Relaxed structures: P4/mcc NbTe4(110) on R-3c Ni3C(10-14)

1 cell of NbTe4(110) on 2 of Ni3C(10-14), with [001] along [20-2-1]; the film is strained by −1.8% and −1.9% in the plane and +1.2% along its normal. The learned potential PET-MAD placed the film on the substrate, for up to three pairs of terminations. DFT then relaxed up to 6 Å on each side of the interface, with the rest of the substrate held and the rest of the film rigid, and the same atoms of each slab alone.

The interface (20 C, 6 Nb, 60 Ni and 24 Te atoms), relaxed in r2SCAN+rVV10:
110
Lattice="0 6.7619 0 -9.096 0 0 0 0 40.32" pbc="T T F"
C -6.767 1.636 7.277
C -2.219 1.636 7.277
C -6.877 5.019 7.277
C -2.329 5.019 7.277
Ni -6.16 3.353 7.411
Ni -1.612 3.353 7.411
Ni -7.488 6.735 7.413
Ni -2.941 6.735 7.413
Ni -5.273 0.936 8.062
Ni -0.725 0.936 8.062
Ni -8.367 4.316 8.063
Ni -3.819 4.316 8.063
Ni -7.592 2.004 8.883
Ni -3.044 2.004 8.883
Ni -6.049 5.387 8.88
Ni -1.501 5.387 8.88
C -4.548 1.304 9.731
C 0 1.304 9.731
C -4.548 4.684 9.731
C 0 4.684 9.731
Ni -5.337 2.994 9.761
Ni -0.789 2.994 9.761
Ni -8.308 6.374 9.764
Ni -3.76 6.374 9.764
Ni -6.08 0.603 10.534
Ni -1.532 0.603 10.534
Ni -7.562 3.985 10.533
Ni -3.014 3.985 10.533
Ni -8.354 1.667 11.405
Ni -3.806 1.667 11.405
Ni -5.29 5.046 11.405
Ni -0.742 5.046 11.405
C -6.822 0.966 12.204
C -2.274 0.966 12.204
Ni -6.029 2.656 12.204
Ni -1.481 2.656 12.204
C -6.822 4.347 12.204
C -2.274 4.347 12.204
Ni -7.615 6.037 12.204
Ni -3.067 6.037 12.204
Ni -5.288 0.272 13.012
Ni -0.741 0.272 13.012
Ni -8.355 3.653 13.012
Ni -3.808 3.653 13.012
Ni -7.574 1.332 13.87
Ni -3.013 1.322 13.873
Ni -6.082 4.701 13.873
Ni -1.521 4.711 13.871
C -4.543 0.628 14.684
C -0.008 0.632 14.691
Ni -5.33 2.315 14.674
Ni -0.785 2.325 14.682
C -9.087 4.013 14.694
C -4.552 4.009 14.683
Ni -8.31 5.705 14.681
Ni -3.764 5.696 14.674
Ni -2.998 3.305 15.447
Ni -6.096 6.685 15.446
Ni -7.543 3.324 15.481
Ni -1.551 6.707 15.479
Ni -8.319 1.017 16.339
Ni -5.3 4.374 16.349
Ni -0.778 4.397 16.341
Ni -3.796 1.002 16.35
C -6.805 0.244 17.119
Ni -6.005 1.947 17.135
C -2.295 3.63 17.124
Ni -3.09 5.335 17.127
C -2.31 0.258 17.172
Ni -1.486 1.948 17.154
C -6.784 3.634 17.172
Ni -7.61 5.324 17.151
Ni -8.325 3.032 17.979
Ni -3.811 3.006 17.969
Ni -5.285 6.371 17.954
Ni -0.768 6.4 17.967
Ni -7.626 0.598 18.767
Ni -3.129 0.657 18.848
Ni -1.489 3.994 18.773
Ni -5.975 4.011 18.864
Te -0.715 1.653 19.62
Te -8.384 5.034 19.642
Te -3.646 5.081 19.741
Te -5.515 1.664 19.77
Nb -4.587 3.5 21.879
Nb -4.441 0.412 21.958
Te -2.284 1.999 22.455
Te -6.594 5.361 22.459
Te -3.602 5.278 23.86
Te -5.364 1.938 24.035
Te -8.236 1.912 24.203
Te -0.747 5.292 24.171
Te -2.108 1.925 25.519
Te -6.884 5.298 25.517
Nb -9.046 0.23 26.372
Nb -9.045 3.612 26.372
Te -6.883 1.917 27.226
Te -2.109 5.303 27.228
Te -0.82 1.918 28.586
Te -8.178 5.299 28.587
Te -3.665 1.922 28.682
Te -5.33 5.305 28.682
Te -6.717 1.921 30.172
Te -2.277 5.305 30.174
Nb -4.498 0.235 30.882
Nb -4.498 3.62 30.881
Te -2.522 1.923 32.127
Te -6.476 5.305 32.127
Te -5.079 1.923 33.114
Te -3.924 5.305 33.12

The strained slab of P4/mcc NbTe4(110) alone (6 Nb and 24 Te atoms), relaxed in r2SCAN+rVV10:
30
Lattice="0 6.7619 0 -9.096 0 0 0 0 26.88" pbc="T T F"
Te -3.956 1.878 6.691
Te -5.021 5.259 6.694
Te -6.487 1.878 7.676
Te -2.489 5.259 7.676
Nb -4.487 0.187 8.92
Nb -4.487 3.565 8.92
Te -2.263 1.879 9.645
Te -6.711 5.26 9.644
Te -5.302 1.879 11.114
Te -3.671 5.26 11.114
Te -8.156 1.876 11.254
Te -0.818 5.258 11.254
Te -2.098 1.88 12.576
Te -6.873 5.253 12.573
Nb -9.035 0.184 13.429
Nb -9.035 3.567 13.429
Te -6.873 1.872 14.282
Te -2.099 5.257 14.285
Te -0.81 1.873 15.643
Te -8.168 5.253 15.644
Te -3.654 1.877 15.739
Te -5.319 5.26 15.739
Te -6.707 1.876 17.229
Te -2.267 5.26 17.23
Nb -4.488 0.19 17.939
Nb -4.488 3.574 17.937
Te -2.511 1.878 19.184
Te -6.466 5.259 19.183
Te -5.069 1.877 20.171
Te -3.913 5.259 20.176

The interface (20 C, 6 Nb, 60 Ni and 24 Te atoms), relaxed in r2SCAN+rVV10:
110
Lattice="0 6.7619 0 -9.096 0 0 0 0 40.32" pbc="T T F"
Ni -7.511 2.009 7.165
Ni -2.963 2.009 7.165
Ni -6.129 5.391 7.165
Ni -1.581 5.391 7.165
C -9.092 1.337 7.642
C -4.544 1.337 7.642
C -4.551 4.717 7.644
C -0.003 4.717 7.644
Ni -5.293 3.026 7.775
Ni -0.745 3.026 7.775
Ni -8.351 6.407 7.773
Ni -3.803 6.407 7.773
Ni -6.044 0.65 8.493
Ni -1.496 0.65 8.493
Ni -7.596 4.032 8.492
Ni -3.048 4.032 8.492
Ni -8.39 1.657 9.418
Ni -3.842 1.657 9.418
Ni -5.252 5.037 9.42
Ni -0.704 5.037 9.42
C -6.825 0.989 10.176
C -2.277 0.989 10.176
Ni -6.052 2.677 10.198
Ni -1.504 2.677 10.198
C -6.818 4.371 10.176
C -2.27 4.371 10.176
Ni -7.594 6.058 10.197
Ni -3.046 6.058 10.197
Ni -5.298 0.284 10.992
Ni -0.75 0.284 10.992
Ni -8.345 3.665 10.992
Ni -3.797 3.665 10.992
Ni -7.562 1.338 11.855
Ni -3.014 1.338 11.855
Ni -6.081 4.719 11.855
Ni -1.534 4.719 11.855
C -4.548 0.644 12.663
C 0 0.644 12.663
Ni -5.341 2.334 12.663
Ni -0.793 2.334 12.663
C -4.548 4.025 12.663
C 0 4.025 12.663
Ni -8.303 5.715 12.663
Ni -3.755 5.715 12.663
Ni -7.554 3.334 13.476
Ni -3.021 3.322 13.46
Ni -6.075 6.703 13.46
Ni -1.542 6.715 13.475
Ni -8.358 0.983 14.325
Ni -3.82 1.016 14.339
Ni -5.276 4.397 14.339
Ni -0.738 4.364 14.325
C -6.811 0.31 15.128
Ni -6.027 2.002 15.141
Ni -1.506 1.991 15.113
C -2.285 3.691 15.128
Ni -7.591 5.372 15.113
Ni -3.069 5.383 15.142
C -2.309 0.315 15.17
C -6.787 3.696 15.17
Ni -8.33 2.934 15.896
Ni -0.766 6.315 15.896
Ni -3.817 3.049 15.973
Ni -5.28 6.429 15.974
Ni -7.623 0.648 16.783
Ni -3.072 0.742 16.847
Ni -1.473 4.029 16.783
Ni -6.024 4.124 16.847
Ni -0.774 1.533 17.496
C -0.018 3.215 17.537
Ni -8.322 4.914 17.495
C -9.078 6.596 17.537
Ni -5.296 1.77 17.601
Ni -3.8 5.151 17.602
C -4.58 0.053 17.682
C -4.516 3.434 17.682
Ni -2.925 2.958 18.405
Ni -6.172 6.341 18.406
Ni -7.741 2.451 18.522
Ni -1.353 5.83 18.524
Te -1.815 1.159 19.724
Te -7.284 4.543 19.724
Te -6.943 0.981 20.521
Te -2.159 4.36 20.52
Nb -0.049 2.522 21.616
Nb -9.055 5.902 21.615
Te -2.207 0.846 22.617
Te -6.9 4.228 22.619
Te -8.314 0.849 23.797
Te -0.791 4.23 23.796
Te -5.42 0.851 24.256
Te -3.685 4.231 24.255
Te -2.391 0.846 25.584
Te -6.712 4.235 25.587
Nb -4.553 2.539 26.44
Nb -4.553 5.921 26.44
Te -6.713 0.85 27.295
Te -2.391 4.226 27.293
Te -3.686 0.846 28.655
Te -0.837 0.852 28.75
Te -8.268 4.231 28.749
Te -5.423 4.228 28.653
Te -6.88 0.852 30.241
Te -2.224 4.23 30.239
Nb -0.006 2.545 30.949
Nb -0.005 5.929 30.948
Te -1.984 0.852 32.194
Te -7.125 4.233 32.195
Te -8.527 0.852 33.187
Te -0.586 4.232 33.182

The interface (20 C, 6 Nb, 60 Ni and 24 Te atoms), relaxed in r2SCAN+rVV10:
110
Lattice="0 6.7619 0 -9.096 0 0 0 0 40.32" pbc="T T F"
Ni -5.617 0.908 6.995
Ni -1.069 0.908 6.995
Ni -8.025 4.288 6.994
Ni -3.477 4.288 6.994
Ni -7.571 2.062 7.714
Ni -3.023 2.062 7.714
Ni -6.071 5.443 7.713
Ni -1.523 5.443 7.713
C -9.089 1.329 8.357
C -4.541 1.329 8.357
Ni -5.372 3.028 8.428
Ni -0.824 3.028 8.428
C -4.553 4.71 8.356
C -0.005 4.71 8.356
Ni -8.271 6.408 8.428
Ni -3.723 6.408 8.428
Ni -6.066 0.623 9.308
Ni -1.518 0.623 9.308
Ni -7.576 4.005 9.307
Ni -3.028 4.005 9.307
Ni -8.381 1.656 10.114
Ni -3.833 1.656 10.114
Ni -5.263 5.036 10.114
Ni -0.715 5.036 10.114
C -6.84 0.989 10.935
C -2.292 0.989 10.935
Ni -6.032 2.671 10.946
Ni -1.485 2.671 10.946
C -6.804 4.371 10.935
C -2.256 4.371 10.935
Ni -7.613 6.052 10.946
Ni -3.065 6.052 10.946
Ni -5.301 0.28 11.746
Ni -0.753 0.28 11.746
Ni -8.342 3.661 11.746
Ni -3.794 3.661 11.746
Ni -7.562 1.338 12.604
Ni -3.014 1.338 12.604
Ni -6.081 4.719 12.604
Ni -1.534 4.719 12.604
C -4.548 0.644 13.412
C 0 0.644 13.412
Ni -5.341 2.334 13.412
Ni -0.793 2.334 13.412
C -4.548 4.025 13.412
C 0 4.025 13.412
Ni -8.303 5.715 13.412
Ni -3.755 5.715 13.412
Ni -7.564 3.322 14.216
Ni -3.017 3.322 14.2
Ni -6.079 6.703 14.216
Ni -1.531 6.703 14.2
Ni -8.328 1.02 15.081
Ni -3.799 1.016 15.073
Ni -5.316 4.401 15.081
Ni -0.749 4.397 15.073
C -6.805 0.296 15.895
C -2.28 0.294 15.863
Ni -6.026 1.995 15.906
Ni -1.471 1.987 15.864
C -6.839 3.677 15.895
C -2.267 3.675 15.863
Ni -7.618 5.376 15.905
Ni -3.077 5.368 15.865
Ni -8.4 3.049 16.706
Ni -3.795 2.972 16.677
Ni -5.243 6.43 16.706
Ni -0.75 6.355 16.676
Ni -7.575 0.65 17.543
Ni -2.921 0.71 17.548
Ni -6.069 4.032 17.542
Ni -1.624 4.093 17.548
C -4.401 0.025 18.282
C -4.499 3.318 18.269
C -0.146 3.406 18.283
C -0.05 6.699 18.27
Ni -0.65 1.651 18.358
Ni -3.898 5.031 18.357
Ni -5.181 1.647 18.507
Ni -8.462 5.028 18.507
Te -7.601 1.659 19.897
Te -6.041 5.039 19.897
Te -4.682 1.683 21.029
Te -8.959 5.063 21.029
Nb -6.816 3.371 22.061
Nb -6.825 6.753 22.061
Te -9.038 1.681 22.816
Te -4.605 5.063 22.817
Te -6.02 1.674 24.25
Te -7.622 5.055 24.249
Te -3.135 1.665 24.475
Te -1.41 5.045 24.474
Te -0.112 1.661 25.796
Te -4.432 5.05 25.799
Nb -2.274 3.354 26.652
Nb -2.273 6.737 26.652
Te -4.433 1.665 27.507
Te -0.111 5.042 27.505
Te -1.406 1.661 28.867
Te -3.144 5.043 28.865
Te -7.654 1.668 28.962
Te -5.988 5.046 28.961
Te -4.601 1.668 30.453
Te -9.041 5.046 30.451
Nb -6.822 3.36 31.161
Nb -6.822 6.744 31.16
Te -8.8 1.667 32.406
Te -4.845 5.048 32.407
Te -6.247 1.667 33.399
Te -7.403 5.047 33.394
